Relaxed crystal structures

FeRhO2(SO4) (C2), relaxed in r2SCAN+U+rVV10:
{"group": "C2", "cell": {"a": 21.813, "b": 4.508, "c": 4.532, "beta": 94.34}, "sites": [["Fe", "4c", 0.1443, 0, 0.219], ["Rh", "4c", 0.2188, 0.5081, 0.7379], ["S", "4c", 0.091, 0.5536, 0.6461], ["O", "4c", 0.0417, 0.4072, 0.7726], ["O", "4c", 0.0746, 0.7789, 0.4198], ["O", "4c", 0.1363, 0.3339, 0.5209], ["O", "4c", 0.1362, 0.6937, 0.8838], ["O", "4c", 0.2108, 0.1998, 0.0387], ["O", "4c", 0.2129, 0.8128, 0.4343]]}

FeRhO2(SO4) (Fddd), relaxed in r2SCAN+U+rVV10:
{"group": "Fddd", "origin": 2, "cell": {"a": 8.52, "b": 8.492, "c": 22.86}, "sites": [["Rh", "16c", 0, 0, 0], ["Fe", "16g", 0.125, 0.125, 0.4648], ["S", "16f", 0.125, 0.8811, 0.125], ["O", "32h", 0.2368, 0.0137, 0.0005], ["O", "32h", 0.021, 0.9826, 0.0893], ["O", "32h", 0.2244, 0.7763, 0.0882]]}

Rh2O3 (R-3c), relaxed in r2SCAN+U+rVV10:
{"group": "R-3c", "cell": {"a": 5.129, "c": 13.815}, "sites": [["Rh", "12c", 0, 0, 0.3492], ["O", "18e", 0.3, 0, 0.25]]}

FeRhO2(SO4) (Pm), relaxed in r2SCAN+U+rVV10:
{"group": "Pm", "cell": {"a": 4.694, "b": 6.216, "c": 26.564, "beta": 95.09}, "sites": [["Fe", "2c", 0, 0.2483, 0], ["Fe", "2c", 0.4451, 0.2503, 0.174], ["Fe", "2c", 0.9096, 0.2494, 0.3443], ["Fe", "2c", 0.374, 0.2489, 0.5145], ["Rh", "2c", 0.8202, 0.2542, 0.6842], ["Rh", "1a", 0.3614, 0, 0.7631], ["Rh", "1b", 0.3607, 0.5, 0.7638], ["Rh", "2c", 0.9055, 0.2499, 0.8436], ["Rh", "1a", 0.4473, 0, 0.9232], ["Rh", "1b", 0.4475, 0.5, 0.9236], ["S", "1a", 0.511, 0, 0.0671], ["S", "1b", 0.9239, 0.5, 0.1134], ["S", "1a", 0.9645, 0, 0.2356], ["S", "1b", 0.3881, 0.5, 0.2843], ["S", "1a", 0.429, 0, 0.406], ["S", "1b", 0.8518, 0.5, 0.4546], ["S", "1a", 0.8942, 0, 0.577], ["S", "1b", 0.2951, 0.5, 0.6217], ["O", "2c", 0.3611, 0.1982, 0.0512], ["O", "1a", 0.8015, 0, 0.0475], ["O", "1a", 0.5516, 0, 0.1239], ["O", "2c", 0.071, 0.3034, 0.1314], ["O", "1b", 0.6348, 0.5, 0.1332], ["O", "1b", 0.888, 0.5, 0.0569], ["O", "2c", 0.8153, 0.1972, 0.219], ["O", "1a", 0.2529, 0, 0.216], ["O", "1a", 0.0035, 0, 0.2924], ["O", "2c", 0.5352, 0.3032, 0.3022], ["O", "1b", 0.0988, 0.5, 0.3042], ["O", "1b", 0.3517, 0.5, 0.2281], ["O", "2c", 0.2796, 0.1969, 0.3892], ["O", "1a", 0.7176, 0, 0.3864], ["O", "1a", 0.4678, 0, 0.4628], ["O", "2c", -0.0017, 0.3027, 0.4723], ["O", "1b", 0.5628, 0.5, 0.4747], ["O", "1b", 0.8143, 0.5, 0.3984], ["O", "2c", 0.7428, 0.1967, 0.5609], ["O", "1a", 0.179, 0, 0.5562], ["O", "1a", 0.9463, 0, 0.6343], ["O", "2c", 0.4344, 0.2991, 0.6382], ["O", "1b", -0.0043, 0.5, 0.6402], ["O", "1b", 0.2557, 0.5, 0.5654], ["O", "2c", 0.181, 0.247, 0.7261], ["O", "1a", 0.6615, 0, 0.7168], ["O", "1b", 0.6977, 0.5, 0.7233], ["O", "1a", 0.0618, 0, 0.8087], ["O", "1b", 0.0635, 0.5, 0.8093], ["O", "2c", 0.552, 0.2496, 0.7984], ["O", "2c", 0.2547, 0.2503, 0.8893], ["O", "1a", 0.7472, 0, 0.8777], ["O", "1b", 0.7468, 0.5, 0.8779], ["O", "1a", 0.1315, 0, 0.9678], ["O", "1b", 0.1522, 0.5, 0.9732], ["O", "2c", 0.6372, 0.2515, 0.96]]}

FeRhO2(SO4) (P21/c), relaxed in r2SCAN+U+rVV10:
{"group": "P2_1/c", "cell": {"a": 6.15, "b": 4.658, "c": 13.529, "beta": 102.39}, "sites": [["Fe", "4e", 0.0927, 0.1753, 0.183], ["Rh", "4e", 0.5711, 0.1786, 0.1661], ["S", "4e", 0.2693, 0.6859, 0.0429], ["O", "4e", 0.0914, 0.833, 0.0774], ["O", "4e", 0.4912, 0.8131, 0.0733], ["O", "4e", 0.2788, 0.3792, 0.0818], ["O", "4e", 0.2107, 0.6691, 0.9288], ["O", "4e", 0.373, 0.0252, 0.2504], ["O", "4e", 0.8612, 0.0142, 0.2364]]}

FeRhO2(SO4) (P-1), relaxed in r2SCAN+U+rVV10:
{"group": "P-1", "cell": {"a": 6.171, "b": 4.702, "c": 7.261, "alpha": 105.43, "beta": 101.56, "gamma": 91.34}, "sites": [["Fe", "2i", 0.0857, 0.3085, 0.3472], ["Rh", "2i", 0.5685, 0.3262, 0.3183], ["S", "2i", 0.2707, 0.725, 0.0881], ["O", "2i", 0.0965, 0.8983, 0.1599], ["O", "2i", 0.4932, 0.8769, 0.1498], ["O", "2i", 0.2739, 0.4462, 0.1538], ["O", "2i", 0.2075, 0.6294, 0.8677], ["O", "2i", 0.3786, 0.2755, 0.4975], ["O", "2i", 0.8562, 0.2715, 0.4819]]}

FeRhO2(SO4) (C222), relaxed in r2SCAN+U+rVV10:
{"group": "C222", "cell": {"a": 10.884, "b": 11.37, "c": 4.037}, "sites": [["Fe", "4e", 0.1484, 0, 0], ["Rh", "4h", 0, 0.1348, 0.5], ["S", "4k", 0.25, 0.25, 0.2661], ["O", "4f", 0.1228, 0, 0.5], ["O", "4g", 0, 0.1087, 0], ["O", "8l", 0.1386, 0.2567, 0.4773], ["O", "8l", 0.2506, 0.1432, 0.0561]]}

FeRhO2(SO4) (P-1), relaxed in r2SCAN+U+rVV10:
{"group": "P-1", "cell": {"a": 7.968, "b": 7.527, "c": 4.035, "alpha": 75.33, "beta": 91.75, "gamma": 58.71}, "sites": [["Rh", "2i", 0.0377, 0.1891, 0.9273], ["Fe", "2i", 0.2355, 0.8154, 0.605], ["S", "2i", 0.3199, 0.3479, 0.0846], ["O", "2i", 0.1941, 0.8548, 0.0863], ["O", "2i", 0.0431, 0.1419, 0.4475], ["O", "2i", 0.29, 0.1982, 0.9529], ["O", "2i", 0.5046, 0.2109, 0.3575], ["O", "2i", 0.1467, 0.4764, 0.2393], ["O", "2i", 0.3489, 0.4931, 0.8017]]}

FeRhO2(SO4) (P1), relaxed in r2SCAN+U+rVV10:
{"group": "P1", "cell": {"a": 7.998, "b": 7.507, "c": 8.046, "alpha": 75.45, "beta": 91.86, "gamma": 58.37}, "sites": [["Rh", "1a", 0.04, 0.187, 0.9637], ["Rh", "1a", 0.9593, 0.817, 0.0371], ["Rh", "1a", 0.2231, 0.818, 0.3132], ["Rh", "1a", 0.773, 0.1871, 0.2022], ["Fe", "1a", 0.0481, 0.1929, 0.4681], ["Fe", "1a", 0.9498, 0.8149, 0.5495], ["Fe", "1a", 0.2399, 0.8114, 0.8048], ["Fe", "1a", 0.763, 0.1921, 0.6958], ["S", "1a", 0.3246, 0.3449, 0.0457], ["S", "1a", 0.3295, 0.3496, 0.5403], ["S", "1a", 0.6735, 0.659, 0.9655], ["S", "1a", 0.6696, 0.6574, 0.4645], ["O", "1a", 0.1917, 0.854, 0.046], ["O", "1a", 0.1929, 0.8552, 0.5524], ["O", "1a", 0.8063, 0.1512, 0.9586], ["O", "1a", 0.8099, 0.1496, 0.4638], ["O", "1a", 0.0422, 0.1509, 0.2255], ["O", "1a", 0.0425, 0.1502, 0.7207], ["O", "1a", 0.9546, 0.855, 0.7798], ["O", "1a", 0.9544, 0.8538, 0.2864], ["O", "1a", 0.2885, 0.2058, 0.476], ["O", "1a", 0.2896, 0.2008, 0.9748], ["O", "1a", 0.7133, 0.7975, 0.5324], ["O", "1a", 0.7072, 0.8072, 0.0307], ["O", "1a", 0.5088, 0.1997, 0.1829], ["O", "1a", 0.5093, 0.2067, 0.6824], ["O", "1a", 0.4898, 0.8013, 0.8255], ["O", "1a", 0.4877, 0.8037, 0.3263], ["O", "1a", 0.1498, 0.4776, 0.1213], ["O", "1a", 0.1556, 0.493, 0.6095], ["O", "1a", 0.8464, 0.5255, 0.8895], ["O", "1a", 0.8434, 0.5169, 0.3925], ["O", "1a", 0.3717, 0.4797, 0.3973], ["O", "1a", 0.3553, 0.4902, 0.9052], ["O", "1a", 0.6371, 0.5177, 0.608], ["O", "1a", 0.6329, 0.5254, 0.107]]}

FeRhO2(SO4) (P2/c), relaxed in r2SCAN+U+rVV10:
{"group": "P2/c", "cell": {"a": 4.087, "b": 4.086, "c": 12.03, "beta": 109.34}, "sites": [["Rh", "2a", 0, 0, 0], ["Fe", "2b", 0.5, 0.5, 0], ["S", "2e", 0, 0.2491, 0.25], ["O", "2c", 0, 0.5, 0], ["O", "2d", 0.5, 0, 0], ["O", "4g", 0.1405, 0.0307, 0.177], ["O", "4g", 0.7158, 0.4559, 0.1763]]}

FeRhO2(SO4) (P-1), relaxed in r2SCAN+U+rVV10:
{"group": "P-1", "cell": {"a": 4.69, "b": 6.229, "c": 26.524, "alpha": 89.97, "beta": 95.06, "gamma": 89.98}, "sites": [["Fe", "1a", 0, 0, 0], ["Fe", "1c", 0, 0.5, 0], ["Fe", "2i", 0.4652, -0.0009, 0.1704], ["Fe", "2i", 0.4636, 0.5004, 0.1704], ["Fe", "2i", 0.9082, 0.5031, 0.3462], ["Rh", "2i", 0.914, 0.0075, 0.3388], ["Rh", "2i", 0.4565, 0.752, 0.4196], ["Rh", "2i", 0.4572, 0.2487, 0.4201], ["Rh", "1b", 0, 0, 0.5], ["Rh", "1g", 0, 0.5, 0.5], ["S", "2i", 0.5206, 0.75, 0.0609], ["S", "2i", 0.9435, 0.2495, 0.1095], ["S", "2i", 0.9852, 0.7501, 0.232], ["S", "2i", 0.3924, 0.2498, 0.2775], ["O", "2i", 0.3723, 0.9467, 0.0436], ["O", "2i", 0.3722, 0.5536, 0.0436], ["O", "2i", 0.8098, 0.7499, 0.0412], ["O", "2i", 0.5579, 0.75, 0.1175], ["O", "2i", 0.0913, 0.0526, 0.1268], ["O", "2i", 0.0916, 0.4463, 0.1267], ["O", "2i", 0.6547, 0.2497, 0.1295], ["O", "2i", 0.9054, 0.2497, 0.053], ["O", "2i", 0.8366, 0.9476, 0.2155], ["O", "2i", 0.836, 0.555, 0.2143], ["O", "2i", 0.2729, 0.7503, 0.2119], ["O", "2i", 0.0267, 0.7456, 0.2891], ["O", "2i", 0.5275, 0.0453, 0.2936], ["O", "2i", 0.5475, 0.4436, 0.2935], ["O", "2i", 0.0979, 0.2577, 0.2968], ["O", "2i", 0.3516, 0.2489, 0.2208], ["O", "2i", 0.2685, -0.0023, 0.3832], ["O", "2i", 0.2733, 0.5023, 0.3827], ["O", "2i", 0.7516, 0.758, 0.3712], ["O", "2i", 0.7808, 0.2474, 0.3774], ["O", "2i", 0.1583, 0.749, 0.4655], ["O", "2i", 0.1581, 0.2512, 0.4657], ["O", "2i", 0.6451, -0.0002, 0.4549], ["O", "2i", 0.6522, 0.501, 0.4534]]}

FeRhO2(SO4) (P21/m), relaxed in r2SCAN+U+rVV10:
{"group": "P2_1/m", "cell": {"a": 4.717, "b": 6.159, "c": 26.61, "beta": 95.04}, "sites": [["Fe", "2a", 0, 0, 0], ["Fe", "4f", 0.4639, -0.0006, 0.1701], ["Fe", "2c", 0, 0, 0.5], ["Rh", "4f", 0.9089, 0.0038, 0.3396], ["Rh", "2e", 0.4453, 0.75, 0.419], ["Rh", "2e", 0.4455, 0.25, 0.4194], ["S", "2e", 0.5196, 0.75, 0.0607], ["S", "2e", 0.9436, 0.25, 0.1095], ["S", "2e", 0.9839, 0.75, 0.2316], ["S", "2e", 0.3851, 0.25, 0.2768], ["O", "4f", 0.3717, 0.9485, 0.0435], ["O", "2e", 0.8075, 0.75, 0.0412], ["O", "2e", 0.5576, 0.75, 0.1171], ["O", "4f", 0.0906, 0.0511, 0.1266], ["O", "2e", 0.6556, 0.25, 0.1292], ["O", "2e", 0.9052, 0.25, 0.0531], ["O", "4f", 0.8335, 0.9483, 0.2152], ["O", "2e", 0.2675, 0.75, 0.2106], ["O", "2e", 0.0365, 0.75, 0.2884], ["O", "4f", 0.5249, 0.0474, 0.2929], ["O", "2e", 0.0875, 0.25, 0.2948], ["O", "2e", 0.3468, 0.25, 0.2203], ["O", "4f", 0.2678, 0.9971, 0.3811], ["O", "2e", 0.7465, 0.75, 0.3718], ["O", "2e", 0.7799, 0.25, 0.3778], ["O", "2e", 0.1504, 0.75, 0.4636], ["O", "2e", 0.1522, 0.25, 0.4641], ["O", "4f", 0.6383, -0.0001, 0.4538]]}

FeRhO2(SO4) (P21/c), relaxed in r2SCAN+U+rVV10:
{"group": "P2_1/c", "cell": {"a": 13.262, "b": 6.216, "c": 9.348, "beta": 95.36}, "sites": [["Fe", "4e", 0.0004, 0.002, 0.2498], ["Fe", "4e", 0.3517, 0.5028, 0.9727], ["Rh", "4e", 0.3374, 0.0071, 0.9792], ["Rh", "4e", 0.4992, 0.7482, 0.2493], ["S", "4e", 0.1236, 0.7503, 0.0119], ["S", "4e", 0.2144, 0.2458, 0.7151], ["O", "4e", 0.0827, 0.7511, 0.1558], ["O", "4e", 0.0892, 0.5536, 0.9373], ["O", "4e", 0.0901, 0.5522, 0.4374], ["O", "4e", 0.101, 0.2465, 0.6946], ["O", "4e", 0.2377, 0.7465, 0.0342], ["O", "4e", 0.246, 0.0431, 0.7863], ["O", "4e", 0.2477, 0.0575, 0.2894], ["O", "4e", 0.2527, 0.2414, 0.5675], ["O", "4e", 0.4027, 0.7397, 0.3972], ["O", "4e", 0.415, 0.2447, 0.9113], ["O", "4e", 0.4241, 0.5037, 0.6591], ["O", "4e", 0.4295, 0.0006, 0.6519]]}
